Relaxed structures from a DFT study of these cases:
- a 2-atom Cu cluster on bare WC(0001), ending in W
- a single Cu adatom on bare WC(0001), ending in W
- a 3-atom Cu cluster on bare WC(0001), ending in W
- a 4-atom Cu cluster on bare WC(0001), ending in W
- a 5-atom Cu cluster on bare WC(0001), ending in W
- a 6-atom Cu cluster on bare WC(0001), ending in W

They can include metastable forms and reference structures, such as a clean host or a free molecule. Learned potentials proposed many of the starting structures, and made any amorphous part.

A slab (C36Cu3W48), relaxed in r2SCAN+rVV10 with the first 36 atoms held:
87
Lattice="10.0706 0 0 -5.0353 8.7213 0 0 0 27" pbc="T T F"
W 0 0 2
W 5.035 0 2
W 2.518 1.454 2
W 7.553 1.454 2
W 0 2.907 2
W 5.035 2.907 2
W -2.518 4.361 2
W 2.518 4.361 2
W 0 5.814 2
W 5.035 5.814 2
W -2.518 7.268 2
W 2.518 7.268 2
C 1.678 0 3.416
C 6.714 0 3.416
C -0.839 1.454 3.416
C 4.196 1.454 3.416
C 1.678 2.907 3.416
C 6.714 2.907 3.416
C -0.839 4.361 3.416
C 4.196 4.361 3.416
C -3.357 5.814 3.416
C 1.678 5.814 3.416
C -0.839 7.268 3.416
C 4.196 7.268 3.416
W 0 0 4.833
W 5.035 0 4.833
W 2.518 1.454 4.833
W 7.553 1.454 4.833
W 0 2.907 4.833
W 5.035 2.907 4.833
W -2.518 4.361 4.833
W 2.518 4.361 4.833
W 0 5.814 4.833
W 5.035 5.814 4.833
W -2.518 7.268 4.833
W 2.518 7.268 4.833
C 1.678 0 6.252
C 6.714 -0.001 6.253
C -0.838 1.453 6.251
C 4.197 1.454 6.252
C 1.679 2.908 6.253
C 6.713 2.907 6.252
C -0.84 4.362 6.253
C 4.195 4.361 6.255
C -3.357 5.814 6.256
C 1.678 5.814 6.255
C -0.84 7.267 6.253
C 4.195 7.268 6.255
W 0 -0.001 7.668
W 5.035 0 7.665
W 2.518 1.454 7.664
W 7.553 1.454 7.664
W 0 2.907 7.665
W 5.035 2.908 7.669
W -2.516 4.36 7.67
W 2.516 4.36 7.672
W 0 5.814 7.67
W 5.035 5.814 7.671
W -2.516 7.268 7.67
W 2.517 7.269 7.672
C 1.677 0.004 9.1
C 6.71 0.007 9.096
C -0.835 1.45 9.101
C 4.2 1.457 9.101
C 1.674 2.899 9.096
C 6.712 2.902 9.1
C -0.836 4.361 9.103
C 4.189 4.355 9.107
C -3.346 5.814 9.104
C 1.673 5.814 9.113
C -0.836 7.268 9.103
C 4.189 7.274 9.107
W 2.516 1.454 10.447
W 7.551 1.454 10.447
W 0.005 0.015 10.458
W 5.041 0.001 10.451
W 0.005 2.907 10.451
W 5.04 2.893 10.459
W -2.505 4.347 10.47
W 2.504 4.356 10.473
W -0.01 5.814 10.464
W 5.019 5.815 10.473
W -2.505 7.282 10.47
W 2.504 7.272 10.473
Cu 6.494 5.815 12.449
Cu 3.654 5.808 12.498
Cu 5.11 5.816 14.312

A slab (C36Cu3W48), relaxed in r2SCAN+rVV10 with the first 36 atoms held:
87
Lattice="10.0706 0 0 -5.0353 8.7213 0 0 0 27" pbc="T T F"
W 0 0 2
W 5.035 0 2
W 2.518 1.454 2
W 7.553 1.454 2
W 0 2.907 2
W 5.035 2.907 2
W -2.518 4.361 2
W 2.518 4.361 2
W 0 5.814 2
W 5.035 5.814 2
W -2.518 7.268 2
W 2.518 7.268 2
C 1.678 0 3.416
C 6.714 0 3.416
C -0.839 1.454 3.416
C 4.196 1.454 3.416
C 1.678 2.907 3.416
C 6.714 2.907 3.416
C -0.839 4.361 3.416
C 4.196 4.361 3.416
C -3.357 5.814 3.416
C 1.678 5.814 3.416
C -0.839 7.268 3.416
C 4.196 7.268 3.416
W 0 0 4.833
W 5.035 0 4.833
W 2.518 1.454 4.833
W 7.553 1.454 4.833
W 0 2.907 4.833
W 5.035 2.907 4.833
W -2.518 4.361 4.833
W 2.518 4.361 4.833
W 0 5.814 4.833
W 5.035 5.814 4.833
W -2.518 7.268 4.833
W 2.518 7.268 4.833
C 1.677 0 6.259
C 6.714 0 6.254
C -0.839 1.453 6.259
C 4.194 1.454 6.252
C 1.678 2.907 6.254
C 6.715 2.905 6.252
C -0.838 4.359 6.252
C 4.197 4.363 6.252
C -3.357 5.815 6.254
C 1.68 5.816 6.252
C -0.841 7.268 6.252
C 4.197 7.269 6.259
W 0 0 7.679
W 5.036 0 7.663
W 2.518 1.453 7.671
W 7.553 1.454 7.671
W -0.001 2.908 7.671
W 5.035 2.907 7.661
W -2.518 4.361 7.663
W 2.517 4.36 7.663
W 0 5.814 7.661
W 5.035 5.814 7.672
W -2.517 7.269 7.671
W 2.517 7.267 7.671
C 1.692 0 9.114
C 6.709 0 9.108
C -0.846 1.465 9.114
C 4.201 1.456 9.093
C 1.681 2.911 9.108
C 6.71 2.91 9.094
C -0.84 4.365 9.093
C 4.196 4.356 9.094
C -3.354 5.811 9.108
C 1.674 5.811 9.093
C -0.835 7.266 9.093
C 4.189 7.257 9.114
W 5.02 0 10.445
W 5.036 2.907 10.447
W -2.51 4.348 10.445
W 2.525 4.374 10.445
W 0 5.814 10.446
W -0.001 0.002 10.511
W 2.539 1.471 10.472
W 7.527 1.463 10.472
W 0.005 2.935 10.472
W 5.04 5.787 10.472
W -2.496 7.25 10.472
W 2.492 7.258 10.471
Cu 0.732 1.261 12.497
Cu -4.306 7.461 12.499
Cu 3.578 8.715 12.497

A slab (C36Cu3W48), relaxed in r2SCAN+rVV10 with the first 36 atoms held:
87
Lattice="10.0706 0 0 -5.0353 8.7213 0 0 0 27" pbc="T T F"
W 0 0 2
W 5.035 0 2
W 2.518 1.454 2
W 7.553 1.454 2
W 0 2.907 2
W 5.035 2.907 2
W -2.518 4.361 2
W 2.518 4.361 2
W 0 5.814 2
W 5.035 5.814 2
W -2.518 7.268 2
W 2.518 7.268 2
C 1.678 0 3.416
C 6.714 0 3.416
C -0.839 1.454 3.416
C 4.196 1.454 3.416
C 1.678 2.907 3.416
C 6.714 2.907 3.416
C -0.839 4.361 3.416
C 4.196 4.361 3.416
C -3.357 5.814 3.416
C 1.678 5.814 3.416
C -0.839 7.268 3.416
C 4.196 7.268 3.416
W 0 0 4.833
W 5.035 0 4.833
W 2.518 1.454 4.833
W 7.553 1.454 4.833
W 0 2.907 4.833
W 5.035 2.907 4.833
W -2.518 4.361 4.833
W 2.518 4.361 4.833
W 0 5.814 4.833
W 5.035 5.814 4.833
W -2.518 7.268 4.833
W 2.518 7.268 4.833
C 1.677 0 6.257
C 6.714 0 6.252
C -0.839 1.452 6.257
C 4.195 1.454 6.253
C 1.678 2.907 6.253
C 6.714 2.906 6.253
C -0.839 4.359 6.252
C 4.197 4.362 6.253
C -3.357 5.815 6.253
C 1.679 5.816 6.252
C -0.841 7.268 6.252
C 4.197 7.269 6.257
W 0 0 7.677
W 5.036 0 7.664
W 2.518 1.454 7.67
W 7.553 1.454 7.67
W 0 2.907 7.67
W 5.035 2.907 7.663
W -2.518 4.361 7.664
W 2.518 4.361 7.664
W 0 5.814 7.663
W 5.036 5.814 7.67
W -2.518 7.268 7.67
W 2.518 7.268 7.67
C 1.692 0 9.11
C 6.708 0 9.101
C -0.846 1.466 9.111
C 4.198 1.455 9.099
C 1.681 2.912 9.101
C 6.712 2.908 9.099
C -0.839 4.363 9.099
C 4.197 4.359 9.099
C -3.354 5.81 9.101
C 1.677 5.815 9.099
C -0.838 7.266 9.098
C 4.189 7.257 9.11
W 5.041 0 10.449
W 5.035 2.907 10.448
W -2.521 4.365 10.45
W 2.515 4.356 10.45
W 0.001 5.814 10.448
W 0 0 10.501
W 2.548 1.474 10.47
W 7.522 1.47 10.47
W 0.002 2.944 10.47
W 5.037 5.78 10.469
W -2.488 7.249 10.47
W 2.487 7.252 10.469
Cu 1.462 0.001 12.459
Cu -0.728 1.269 12.46
Cu 4.302 7.455 12.462

A slab (C36Cu3W48), relaxed in RPBE with the first 36 atoms held:
87
Lattice="10.0706 0 0 -5.0353 8.7213 0 0 0 27" pbc="T T F"
W 0 0 2
W 5.035 0 2
W 2.518 1.454 2
W 7.553 1.454 2
W 0 2.907 2
W 5.035 2.907 2
W -2.518 4.361 2
W 2.518 4.361 2
W 0 5.814 2
W 5.035 5.814 2
W -2.518 7.268 2
W 2.518 7.268 2
C 1.678 0 3.416
C 6.714 0 3.416
C -0.839 1.454 3.416
C 4.196 1.454 3.416
C 1.678 2.907 3.416
C 6.714 2.907 3.416
C -0.839 4.361 3.416
C 4.196 4.361 3.416
C -3.357 5.814 3.416
C 1.678 5.814 3.416
C -0.839 7.268 3.416
C 4.196 7.268 3.416
W 0 0 4.833
W 5.035 0 4.833
W 2.518 1.454 4.833
W 7.553 1.454 4.833
W 0 2.907 4.833
W 5.035 2.907 4.833
W -2.518 4.361 4.833
W 2.518 4.361 4.833
W 0 5.814 4.833
W 5.035 5.814 4.833
W -2.518 7.268 4.833
W 2.518 7.268 4.833
C 1.678 0 6.272
C -0.838 1.452 6.272
C 4.197 1.455 6.272
C 1.679 2.909 6.272
C 6.714 2.908 6.272
C -0.841 4.361 6.272
C 4.197 4.362 6.276
C 1.679 5.814 6.272
C 6.712 5.814 6.276
C -0.841 7.268 6.272
C 4.197 7.266 6.276
C 1.679 8.72 6.272
W 5.035 0 7.698
W 2.518 1.453 7.699
W 7.553 1.454 7.699
W 0 2.907 7.698
W 5.035 2.908 7.706
W -2.519 4.361 7.706
W 2.519 4.361 7.706
W 0 5.814 7.699
W 5.035 5.814 7.714
W -2.519 7.267 7.706
W 2.519 7.267 7.706
W -5.035 8.72 7.706
C 1.68 0.004 9.154
C -0.837 1.453 9.151
C 4.198 1.454 9.15
C 1.678 2.909 9.151
C 6.716 2.904 9.153
C -0.84 4.359 9.151
C 4.193 4.355 9.167
C -3.35 5.814 9.167
C 1.674 5.814 9.154
C -0.84 7.269 9.151
C 4.193 7.274 9.167
C 1.678 8.72 9.151
W 0.001 0.031 10.536
W 5.035 0 10.512
W 2.516 1.45 10.515
W 7.551 1.457 10.515
W 0 2.907 10.512
W 5.037 2.876 10.536
W -2.491 4.344 10.536
W 2.49 4.346 10.536
W 0.004 5.814 10.515
W -2.491 7.285 10.536
W 2.49 7.282 10.536
W 5.035 5.814 10.592
Cu 4.289 4.522 12.613
Cu 6.527 5.814 12.611
Cu 4.289 7.107 12.612

A slab (C36Cu3W48), relaxed in PBEsol with the first 36 atoms held:
87
Lattice="10.0706 0 0 -5.0353 8.7213 0 0 0 27" pbc="T T F"
W 0 0 2
W 5.035 0 2
W 2.518 1.454 2
W 7.553 1.454 2
W 0 2.907 2
W 5.035 2.907 2
W -2.518 4.361 2
W 2.518 4.361 2
W 0 5.814 2
W 5.035 5.814 2
W -2.518 7.268 2
W 2.518 7.268 2
C 1.678 0 3.416
C 6.714 0 3.416
C -0.839 1.454 3.416
C 4.196 1.454 3.416
C 1.678 2.907 3.416
C 6.714 2.907 3.416
C -0.839 4.361 3.416
C 4.196 4.361 3.416
C -3.357 5.814 3.416
C 1.678 5.814 3.416
C -0.839 7.268 3.416
C 4.196 7.268 3.416
W 0 0 4.833
W 5.035 0 4.833
W 2.518 1.454 4.833
W 7.553 1.454 4.833
W 0 2.907 4.833
W 5.035 2.907 4.833
W -2.518 4.361 4.833
W 2.518 4.361 4.833
W 0 5.814 4.833
W 5.035 5.814 4.833
W -2.518 7.268 4.833
W 2.518 7.268 4.833
C 1.678 0 6.247
C -0.838 1.452 6.247
C 4.197 1.455 6.247
C 1.679 2.909 6.247
C 6.714 2.907 6.247
C -0.841 4.36 6.247
C 1.679 5.814 6.247
C -0.841 7.268 6.247
C 1.679 8.72 6.247
C 4.197 4.362 6.251
C 6.712 5.814 6.251
C 4.197 7.267 6.251
W 0 0 7.662
W 5.035 0 7.655
W 2.518 1.454 7.656
W 7.553 1.454 7.656
W 0 2.907 7.655
W 5.035 2.907 7.662
W -2.518 4.361 7.662
W 2.517 4.361 7.662
W 0 5.814 7.656
W 5.035 5.814 7.667
W -2.517 7.268 7.662
W 2.517 7.268 7.662
C 1.681 0.004 9.089
C 6.712 0 9.087
C -0.839 1.456 9.087
C 4.197 1.452 9.087
C 1.677 2.907 9.087
C 6.716 2.903 9.089
C 4.189 4.349 9.096
C -0.838 4.359 9.087
C -3.344 5.814 9.096
C 1.674 5.814 9.089
C -0.838 7.269 9.087
C 4.19 7.279 9.096
W 5.035 0 10.428
W 2.515 1.45 10.43
W 7.551 1.457 10.43
W 0 2.907 10.428
W 0.004 5.814 10.43
W 0.002 0.034 10.452
W 5.037 2.874 10.452
W -2.49 4.342 10.452
W 2.488 4.345 10.452
W 5.035 5.814 10.476
W -2.489 7.286 10.452
W 2.488 7.283 10.452
Cu 4.304 4.548 12.43
Cu 6.498 5.814 12.43
Cu 4.304 7.081 12.43

A slab (C36Cu3W48), relaxed in RPBE with the first 36 atoms held:
87
Lattice="10.0706 0 0 -5.0353 8.7213 0 0 0 27" pbc="T T F"
W 0 0 2
W 5.035 0 2
W 2.518 1.454 2
W 7.553 1.454 2
W 0 2.907 2
W 5.035 2.907 2
W -2.518 4.361 2
W 2.518 4.361 2
W 0 5.814 2
W 5.035 5.814 2
W -2.518 7.268 2
W 2.518 7.268 2
C 1.678 0 3.416
C 6.714 0 3.416
C -0.839 1.454 3.416
C 4.196 1.454 3.416
C 1.678 2.907 3.416
C 6.714 2.907 3.416
C -0.839 4.361 3.416
C 4.196 4.361 3.416
C -3.357 5.814 3.416
C 1.678 5.814 3.416
C -0.839 7.268 3.416
C 4.196 7.268 3.416
W 0 0 4.833
W 5.035 0 4.833
W 2.518 1.454 4.833
W 7.553 1.454 4.833
W 0 2.907 4.833
W 5.035 2.907 4.833
W -2.518 4.361 4.833
W 2.518 4.361 4.833
W 0 5.814 4.833
W 5.035 5.814 4.833
W -2.518 7.268 4.833
W 2.518 7.268 4.833
C 1.678 0 6.272
C 6.714 0 6.272
C -0.838 1.453 6.271
C 4.197 1.454 6.271
C 1.679 2.908 6.272
C 6.714 2.907 6.272
C -0.84 4.362 6.272
C 4.195 4.361 6.274
C -3.357 5.814 6.275
C 1.678 5.814 6.274
C -0.841 7.267 6.272
C 4.195 7.268 6.274
W 0 -0.001 7.704
W 5.035 0 7.7
W 2.518 1.454 7.699
W 7.553 1.454 7.699
W 0 2.907 7.7
W 5.035 2.908 7.703
W -2.516 4.361 7.705
W 2.516 4.36 7.707
W 0 5.814 7.705
W 5.035 5.814 7.706
W -2.516 7.268 7.705
W 2.517 7.269 7.706
C 6.71 0.006 9.149
C 1.677 0.005 9.154
C -0.835 1.45 9.154
C 4.2 1.457 9.153
C 1.676 2.903 9.15
C 6.713 2.903 9.154
C -0.838 4.361 9.156
C 4.19 4.354 9.159
C -3.348 5.814 9.158
C 1.673 5.814 9.165
C -0.837 7.268 9.156
C 4.19 7.273 9.16
W 0.006 0.013 10.529
W 5.04 -0.001 10.517
W 2.517 1.455 10.514
W 7.553 1.453 10.514
W 0.005 2.908 10.517
W 5.041 2.894 10.526
W -2.508 4.348 10.54
W 2.507 4.359 10.542
W -0.009 5.814 10.53
W 5.019 5.812 10.541
W -2.508 7.281 10.539
W 2.505 7.27 10.54
Cu 6.483 5.821 12.604
Cu 3.682 5.839 12.663
Cu 5.133 5.772 14.579

A slab (C36Cu3W48), relaxed in PBEsol with the first 36 atoms held:
87
Lattice="10.0706 0 0 -5.0353 8.7213 0 0 0 27" pbc="T T F"
W 0 0 2
W 5.035 0 2
W 2.518 1.454 2
W 7.553 1.454 2
W 0 2.907 2
W 5.035 2.907 2
W -2.518 4.361 2
W 2.518 4.361 2
W 0 5.814 2
W 5.035 5.814 2
W -2.518 7.268 2
W 2.518 7.268 2
C 1.678 0 3.416
C 6.714 0 3.416
C -0.839 1.454 3.416
C 4.196 1.454 3.416
C 1.678 2.907 3.416
C 6.714 2.907 3.416
C -0.839 4.361 3.416
C 4.196 4.361 3.416
C -3.357 5.814 3.416
C 1.678 5.814 3.416
C -0.839 7.268 3.416
C 4.196 7.268 3.416
W 0 0 4.833
W 5.035 0 4.833
W 2.518 1.454 4.833
W 7.553 1.454 4.833
W 0 2.907 4.833
W 5.035 2.907 4.833
W -2.518 4.361 4.833
W 2.518 4.361 4.833
W 0 5.814 4.833
W 5.035 5.814 4.833
W -2.518 7.268 4.833
W 2.518 7.268 4.833
C 1.678 0 6.247
C 6.714 -0.001 6.248
C -0.838 1.453 6.246
C 4.197 1.454 6.246
C 1.679 2.908 6.248
C 6.714 2.907 6.247
C -0.84 4.362 6.248
C -0.84 7.267 6.248
C 4.195 4.361 6.25
C -3.357 5.814 6.25
C 1.678 5.814 6.25
C 4.195 7.268 6.25
W 0 -0.001 7.66
W 5.036 0 7.657
W 2.518 1.454 7.656
W 7.553 1.454 7.656
W 0 2.907 7.657
W 5.035 2.908 7.66
W -2.516 4.36 7.662
W 2.516 4.36 7.664
W 0 5.814 7.662
W 5.035 5.814 7.662
W -2.516 7.268 7.662
W 2.516 7.269 7.664
C 1.677 0.004 9.088
C 6.71 0.006 9.085
C -0.835 1.451 9.088
C 4.2 1.456 9.089
C 1.675 2.901 9.085
C 6.712 2.903 9.089
C -0.837 4.361 9.091
C 4.189 4.354 9.095
C -3.347 5.814 9.091
C 1.673 5.814 9.1
C -0.837 7.268 9.091
C 4.189 7.275 9.095
W 0.006 0.015 10.438
W 5.04 0 10.43
W 2.517 1.454 10.427
W 7.552 1.454 10.428
W 0.005 2.908 10.431
W 5.041 2.893 10.438
W -0.009 5.814 10.444
W -2.507 4.348 10.452
W 2.504 4.359 10.456
W 5.019 5.815 10.454
W -2.507 7.281 10.453
W 2.505 7.27 10.457
Cu 6.497 5.814 12.423
Cu 3.654 5.809 12.476
Cu 5.116 5.816 14.286

A slab (C36Cu4W48), relaxed in r2SCAN+rVV10 with the first 36 atoms held:
88
Lattice="10.0706 0 0 -5.0353 8.7213 0 0 0 27" pbc="T T F"
W 0 0 2
W 5.035 0 2
W 2.518 1.454 2
W 7.553 1.454 2
W 0 2.907 2
W 5.035 2.907 2
W -2.518 4.361 2
W 2.518 4.361 2
W 0 5.814 2
W 5.035 5.814 2
W -2.518 7.268 2
W 2.518 7.268 2
C 1.678 0 3.416
C 6.714 0 3.416
C -0.839 1.454 3.416
C 4.196 1.454 3.416
C 1.678 2.907 3.416
C 6.714 2.907 3.416
C -0.839 4.361 3.416
C 4.196 4.361 3.416
C -3.357 5.814 3.416
C 1.678 5.814 3.416
C -0.839 7.268 3.416
C 4.196 7.268 3.416
W 0 0 4.833
W 5.035 0 4.833
W 2.518 1.454 4.833
W 7.553 1.454 4.833
W 0 2.907 4.833
W 5.035 2.907 4.833
W -2.518 4.361 4.833
W 2.518 4.361 4.833
W 0 5.814 4.833
W 5.035 5.814 4.833
W -2.518 7.268 4.833
W 2.518 7.268 4.833
C 1.681 0.001 6.255
C -0.839 1.455 6.253
C 4.194 1.452 6.255
C 1.679 2.907 6.258
C 6.713 2.909 6.252
C -0.838 4.362 6.258
C 4.195 4.361 6.253
C -3.355 5.815 6.252
C 1.677 5.814 6.257
C -0.838 7.266 6.257
C 4.195 7.27 6.252
C 1.677 8.72 6.252
W 0 0 7.664
W 5.034 0 7.669
W 2.517 1.454 7.674
W 7.549 1.452 7.66
W -0.001 2.907 7.672
W 5.036 2.907 7.664
W -2.519 4.361 7.667
W 2.518 4.362 7.672
W 0.001 5.813 7.676
W 5.039 5.817 7.66
W -2.517 7.269 7.669
W 2.518 7.269 7.667
C 6.713 0.002 9.096
C 9.22 1.441 9.087
C 4.2 1.453 9.106
C 1.681 2.903 9.121
C 6.708 2.908 9.098
C -0.85 4.349 9.11
C 4.213 4.364 9.087
C -3.358 5.816 9.096
C 1.695 5.818 9.11
C -0.842 7.272 9.103
C 4.199 7.273 9.098
C -3.358 8.718 9.105
W 7.539 1.445 10.441
W 5.05 5.822 10.441
W 0 0 10.454
W 5.036 0.022 10.468
W 2.521 1.448 10.482
W -0.053 2.853 10.467
W 5.035 2.907 10.454
W 2.591 4.38 10.467
W 7.521 4.351 10.464
W -0.011 5.833 10.507
W -2.537 7.278 10.468
W 2.542 7.291 10.464
Cu 1.569 3.095 12.402
Cu -0.645 4.479 12.478
Cu 1.479 5.706 12.478
Cu -0.7 7.026 12.504

A slab (C36Cu4W48), relaxed in r2SCAN+rVV10 with the first 36 atoms held:
88
Lattice="10.0706 0 0 -5.0353 8.7213 0 0 0 27" pbc="T T F"
W 0 0 2
W 5.035 0 2
W 2.518 1.454 2
W 7.553 1.454 2
W 0 2.907 2
W 5.035 2.907 2
W -2.518 4.361 2
W 2.518 4.361 2
W 0 5.814 2
W 5.035 5.814 2
W -2.518 7.268 2
W 2.518 7.268 2
C 1.678 0 3.416
C 6.714 0 3.416
C -0.839 1.454 3.416
C 4.196 1.454 3.416
C 1.678 2.907 3.416
C 6.714 2.907 3.416
C -0.839 4.361 3.416
C 4.196 4.361 3.416
C -3.357 5.814 3.416
C 1.678 5.814 3.416
C -0.839 7.268 3.416
C 4.196 7.268 3.416
W 0 0 4.833
W 5.035 0 4.833
W 2.518 1.454 4.833
W 7.553 1.454 4.833
W 0 2.907 4.833
W 5.035 2.907 4.833
W -2.518 4.361 4.833
W 2.518 4.361 4.833
W 0 5.814 4.833
W 5.035 5.814 4.833
W -2.518 7.268 4.833
W 2.518 7.268 4.833
C 1.678 0 6.254
C 6.714 0 6.253
C -0.839 1.453 6.257
C 4.196 1.454 6.254
C 1.678 2.907 6.253
C 6.713 2.907 6.257
C -0.839 4.361 6.257
C 4.196 4.36 6.254
C -3.357 5.814 6.253
C 1.678 5.815 6.254
C -0.839 7.267 6.254
C 4.197 7.269 6.254
W 0.001 -0.001 7.67
W 2.52 1.453 7.665
W 7.553 1.453 7.671
W 0 2.907 7.671
W 5.034 2.907 7.67
W -2.518 4.361 7.671
W 2.52 4.361 7.665
W 0.001 5.815 7.67
W 5.034 5.816 7.665
W -2.518 7.27 7.665
W 2.517 7.266 7.665
W -0.001 8.72 7.665
C 1.684 0 9.103
C -0.836 1.449 9.113
C 4.193 1.449 9.103
C 1.696 2.907 9.091
C 6.708 2.907 9.113
C -0.836 4.366 9.113
C 4.193 4.366 9.103
C -3.366 5.83 9.091
C 1.684 5.814 9.103
C -0.842 7.273 9.103
C 4.193 7.263 9.103
C 1.669 8.706 9.091
W 2.527 1.449 10.456
W 7.521 1.399 10.464
W 0.063 2.907 10.464
W 5.028 2.907 10.471
W -2.549 4.415 10.464
W 2.527 4.366 10.456
W 0.004 5.821 10.471
W 5.027 5.82 10.457
W -2.518 7.278 10.456
W 2.517 7.258 10.457
W -5.031 8.715 10.471
W -0.009 8.716 10.457
Cu -0.934 1.616 12.444
Cu 6.898 2.907 12.445
Cu -0.933 4.199 12.444
Cu 8.391 2.908 14.298

A slab (C36Cu4W48), relaxed in r2SCAN+rVV10 with the first 36 atoms held:
88
Lattice="10.0706 0 0 -5.0353 8.7213 0 0 0 27" pbc="T T F"
W 0 0 2
W 5.035 0 2
W 2.518 1.454 2
W 7.553 1.454 2
W 0 2.907 2
W 5.035 2.907 2
W -2.518 4.361 2
W 2.518 4.361 2
W 0 5.814 2
W 5.035 5.814 2
W -2.518 7.268 2
W 2.518 7.268 2
C 1.678 0 3.416
C 6.714 0 3.416
C -0.839 1.454 3.416
C 4.196 1.454 3.416
C 1.678 2.907 3.416
C 6.714 2.907 3.416
C -0.839 4.361 3.416
C 4.196 4.361 3.416
C -3.357 5.814 3.416
C 1.678 5.814 3.416
C -0.839 7.268 3.416
C 4.196 7.268 3.416
W 0 0 4.833
W 5.035 0 4.833
W 2.518 1.454 4.833
W 7.553 1.454 4.833
W 0 2.907 4.833
W 5.035 2.907 4.833
W -2.518 4.361 4.833
W 2.518 4.361 4.833
W 0 5.814 4.833
W 5.035 5.814 4.833
W -2.518 7.268 4.833
W 2.518 7.268 4.833
C 1.677 0 6.254
C 6.714 0 6.258
C -0.839 1.454 6.255
C 4.197 1.452 6.255
C 1.68 2.909 6.254
C 6.715 2.906 6.254
C -0.839 4.362 6.254
C 4.196 4.361 6.255
C 1.679 5.815 6.258
C 6.712 5.814 6.254
C -0.839 7.268 6.255
C 4.196 7.268 6.258
W 0 0 7.67
W 5.035 0 7.67
W 2.517 1.454 7.663
W 7.553 1.454 7.67
W 0 2.908 7.664
W 5.036 2.906 7.664
W -2.518 4.361 7.663
W 2.518 4.36 7.67
W 0 5.814 7.67
W 5.036 5.814 7.67
W -2.519 7.268 7.664
W 2.518 7.268 7.675
C 1.68 0.001 9.101
C 6.707 0.011 9.11
C -0.836 1.46 9.101
C 4.194 1.454 9.101
C 1.678 2.905 9.101
C 6.713 2.909 9.101
C -0.841 4.359 9.101
C 4.2 4.354 9.101
C -3.355 5.813 9.101
C 1.672 5.803 9.11
C -0.847 7.268 9.101
C 4.209 7.268 9.11
W 2.518 1.454 10.444
W -2.518 4.361 10.444
W 0.022 0.022 10.472
W 5.005 0.008 10.472
W 7.561 1.484 10.472
W -0.002 2.904 10.451
W 5.033 2.911 10.451
W 2.525 4.331 10.472
W -0.03 5.806 10.472
W 5.058 5.792 10.472
W -2.514 7.268 10.451
W 2.518 7.268 10.48
Cu 1.762 5.959 12.466
Cu 4.028 7.27 12.466
Cu 1.763 8.577 12.466
Cu 2.517 7.267 14.299

A slab (C36Cu4W48), relaxed in RPBE with the first 36 atoms held:
88
Lattice="10.0706 0 0 -5.0353 8.7213 0 0 0 27" pbc="T T F"
W 0 0 2
W 5.035 0 2
W 2.518 1.454 2
W 7.553 1.454 2
W 0 2.907 2
W 5.035 2.907 2
W -2.518 4.361 2
W 2.518 4.361 2
W 0 5.814 2
W 5.035 5.814 2
W -2.518 7.268 2
W 2.518 7.268 2
C 1.678 0 3.416
C 6.714 0 3.416
C -0.839 1.454 3.416
C 4.196 1.454 3.416
C 1.678 2.907 3.416
C 6.714 2.907 3.416
C -0.839 4.361 3.416
C 4.196 4.361 3.416
C -3.357 5.814 3.416
C 1.678 5.814 3.416
C -0.839 7.268 3.416
C 4.196 7.268 3.416
W 0 0 4.833
W 5.035 0 4.833
W 2.518 1.454 4.833
W 7.553 1.454 4.833
W 0 2.907 4.833
W 5.035 2.907 4.833
W -2.518 4.361 4.833
W 2.518 4.361 4.833
W 0 5.814 4.833
W 5.035 5.814 4.833
W -2.518 7.268 4.833
W 2.518 7.268 4.833
C 1.68 0 6.273
C 6.713 -0.001 6.271
C -0.838 1.455 6.272
C 4.195 1.452 6.273
C 1.679 2.907 6.276
C 6.713 2.909 6.271
C -0.838 4.362 6.276
C 4.194 4.361 6.272
C -3.356 5.815 6.271
C 1.677 5.814 6.276
C -0.838 7.265 6.275
C 4.195 7.27 6.271
W 0 0 7.698
W 2.518 1.454 7.707
W 7.55 1.453 7.696
W 0 2.908 7.708
W 5.035 2.907 7.698
W -2.518 4.361 7.703
W 2.517 4.362 7.708
W 0.001 5.813 7.713
W 5.037 5.816 7.696
W -2.517 7.268 7.704
W 2.517 7.268 7.703
W 0 8.72 7.704
C 6.713 0.003 9.147
C 9.224 1.446 9.143
C 6.709 2.908 9.15
C 4.207 4.364 9.143
C 6.712 5.816 9.147
C 4.198 7.273 9.15
C 4.201 1.452 9.156
C 1.681 2.902 9.171
C -0.845 4.354 9.167
C 1.687 5.816 9.167
C -0.838 7.266 9.157
C -3.358 8.716 9.156
W 5.037 0.02 10.532
W 2.522 1.446 10.544
W 7.541 1.446 10.507
W -0.039 2.861 10.541
W 5.036 2.907 10.519
W 2.577 4.371 10.541
W 7.523 4.353 10.529
W 5.047 5.821 10.507
W -2.535 7.276 10.532
W 2.539 7.29 10.529
W -5.035 8.72 10.519
W -0.011 5.834 10.597
Cu 1.598 3.045 12.555
Cu -0.678 4.462 12.629
Cu 1.51 5.725 12.63
Cu -0.72 7.062 12.652
